Relaxed structures from a DFT study of a free-standing (001) film of 4 cation layers cut from monoclinic (P21/c) ZrO2; in-plane lattice relaxed, with areas as cut, bare

They can include metastable forms, forms that only their symmetry keeps from distorting, and reference structures, such as a clean host or a free molecule. Many lattices were held, and may come from another functional. Learned potentials proposed many of the starting structures, and made any amorphous part.

A film (16 O and 8 Zr atoms), relaxed in r2SCAN+rVV10 with the lattice free:
24
Lattice="5.1319 -0.3699 0 -0.3774 5.1318 0 0 0 23.9" pbc="T T F"
O 3.845 0.589 7.021
O 1.09 3.34 7.021
Zr -0.098 2.15 8.065
Zr 2.279 4.531 8.065
O 1.277 0.774 8.86
O 3.655 3.155 8.86
O 3.829 0.602 9.694
O 1.075 3.354 9.694
Zr 2.479 1.951 10.507
Zr -0.276 4.701 10.507
O 0.944 1.106 11.522
O 3.321 3.487 11.522
O 3.292 1.138 12.378
O 0.538 3.889 12.378
Zr 1.757 0.293 13.393
Zr 4.135 2.674 13.393
O 0.407 1.641 14.206
O 2.784 4.022 14.206
O 2.959 1.469 15.04
O 0.205 4.22 15.04
Zr 4.335 0.094 15.835
Zr 1.581 2.845 15.835
O 0.392 1.655 16.879
O 2.769 4.036 16.879
